Relaxed structures from a DFT study of Fe on Hf's site in HfZrO4 (Pc); polar orthorhombic phase, Hf and Zr in alternate (001) planes

They can include metastable forms, forms that only their symmetry keeps from distorting, and reference structures, such as a clean host or a free molecule. Many lattices were held, and may come from another functional. Learned potentials proposed many of the starting structures, and made any amorphous part.

A supercell with the defect (1 Fe, 23 Hf, 96 O and 24 Zr atoms, charge -1, net moment 5 μB), relaxed in HSE06:
144
Lattice="-5.2731 -10.1022 5.0861 -5.25 5.0511 -10.1482 5.2808 -5.0511 -10.1641" pbc="T T T"
Zr -0.166 -1.19 -17.728
O -1.4 -4.876 -16.483
O -1.415 0.155 -16.459
O -0.703 -2.221 -15.956
Hf -2.437 -6.226 -15.218
Hf 0.197 -3.872 -15.226
Fe -2.353 -1.283 -15.128
O -3.802 -5.228 -13.955
O -1.169 -4.882 -13.965
O -3.792 -0.214 -14.028
O -1.159 0.177 -13.933
O -4.542 -7.916 -13.427
O -1.91 -7.239 -13.43
O -4.555 -2.891 -13.389
O 0.731 -2.871 -13.438
O -1.898 -2.195 -13.396
Zr -2.78 -8.918 -12.677
Zr -5.413 -6.239 -12.68
Zr -0.136 -6.24 -12.684
Zr -2.767 -3.866 -12.676
Zr 2.496 -3.865 -12.699
Zr -0.138 -1.185 -12.688
Zr -2.766 1.136 -12.735
O -4.038 -10.286 -11.404
O -1.401 -9.921 -11.406
O -4.04 -5.234 -11.399
O 1.235 -5.227 -11.428
O -1.402 -4.879 -11.41
O 3.87 -4.867 -11.418
O -4.024 -0.185 -11.429
O -1.401 0.183 -11.401
O -3.352 -7.908 -10.875
O -5.979 -7.255 -10.87
O -0.712 -7.252 -10.874
O -3.339 -2.859 -10.858
O 1.926 -2.846 -10.899
O -5.973 -2.191 -10.87
O -0.71 -2.201 -10.873
O -3.34 2.192 -10.878
Hf 2.829 -6.221 -10.163
Hf -2.438 -11.278 -10.144
Hf -5.106 -8.95 -10.142
Hf 0.2 -8.92 -10.138
Hf -2.451 -6.235 -10.145
Hf -5.077 -3.869 -10.144
Hf 0.202 -3.872 -10.149
Hf -2.433 -1.179 -10.147
Hf -5.062 1.182 -10.149
O -3.812 -10.283 -8.885
O -1.176 -9.927 -8.887
O -3.821 -5.23 -8.881
O 1.456 -5.227 -8.92
O -6.449 -4.872 -8.876
O -1.186 -4.865 -8.889
O 4.082 -4.875 -8.887
O -3.813 -0.175 -8.895
O -6.439 0.179 -8.88
O -1.178 0.175 -8.884
O -1.909 -12.283 -8.353
O -1.936 -7.235 -8.356
O 3.348 -7.237 -8.386
O 0.72 -2.847 -8.385
O -4.561 -7.925 -8.345
O 0.71 -7.911 -8.348
O -7.188 -7.239 -8.345
O -4.562 -2.865 -8.345
O -7.187 -2.181 -8.344
O -1.925 -2.176 -8.345
O -4.553 2.186 -8.344
Zr -0.141 -11.276 -7.596
Zr -2.783 -8.917 -7.606
Zr 2.485 -8.873 -7.573
Zr -5.42 -6.248 -7.601
Zr -0.153 -6.218 -7.605
Zr -8.046 -3.863 -7.596
Zr -2.79 -3.862 -7.605
Zr 2.484 -3.901 -7.573
Zr -5.418 -1.18 -7.603
Zr -0.138 -1.192 -7.608
Zr -2.785 1.186 -7.608
O 1.105 -5.11 -6.437
O -4.045 -10.28 -6.324
O 1.221 -10.251 -6.321
O -1.414 -9.921 -6.331
O -9.312 -5.23 -6.32
O -4.068 -5.226 -6.325
O -6.691 -4.873 -6.32
O -1.468 -4.878 -6.329
O -4.046 -0.176 -6.335
O -1.412 0.187 -6.33
O -0.715 -12.298 -5.794
O -3.36 -7.9 -5.803
O 1.917 -7.84 -5.781
O -5.984 -7.245 -5.781
O -0.731 -7.241 -5.795
O -8.625 -2.842 -5.795
O -3.364 -2.845 -5.795
O 1.907 -2.824 -5.802
O -5.992 -2.202 -5.795
O -0.726 -2.201 -5.809
O -3.346 2.199 -5.795
Hf 0.182 -13.982 -5.066
Hf -2.445 -11.282 -5.056
Hf -5.085 -8.926 -5.065
Hf 0.201 -8.887 -5.058
Hf -7.725 -6.239 -5.06
Hf -2.466 -6.228 -5.068
Hf -5.093 -3.872 -5.063
Hf 0.186 -3.888 -5.084
Hf -2.445 -1.177 -5.075
O -3.818 -10.264 -3.805
O -1.186 -9.92 -3.809
O -9.089 -5.224 -3.799
O -3.828 -5.224 -3.801
O -6.457 -4.875 -3.798
O -1.194 -4.872 -3.815
O -3.817 -0.183 -3.812
O -1.184 0.173 -3.81
O -1.93 -12.284 -3.264
O -4.558 -7.911 -3.268
O -7.192 -7.232 -3.26
O -1.925 -7.229 -3.274
O -4.559 -2.869 -3.268
O 0.714 -2.887 -3.272
O -1.923 -2.182 -3.277
Zr -0.137 -6.229 -2.556
Zr -2.784 -8.908 -2.523
Zr -5.421 -6.232 -2.52
Zr -2.782 -3.864 -2.529
Zr -0.143 -1.198 -2.536
O -1.418 -9.918 -1.25
O -1.407 -4.864 -1.258
O -4.053 -10.269 -1.25
O -4.045 -5.227 -1.242
O -3.356 -7.894 -0.712
O -5.989 -7.247 -0.715
O -3.359 -2.845 -0.726
O -0.722 -2.2 -0.734
Hf -2.454 -11.28 0.013
Hf -5.088 -8.919 0.015
Hf -2.447 -6.214 0.016
O -3.832 -10.279 1.274
O -3.819 -5.212 1.288
O -4.567 -7.913 1.81
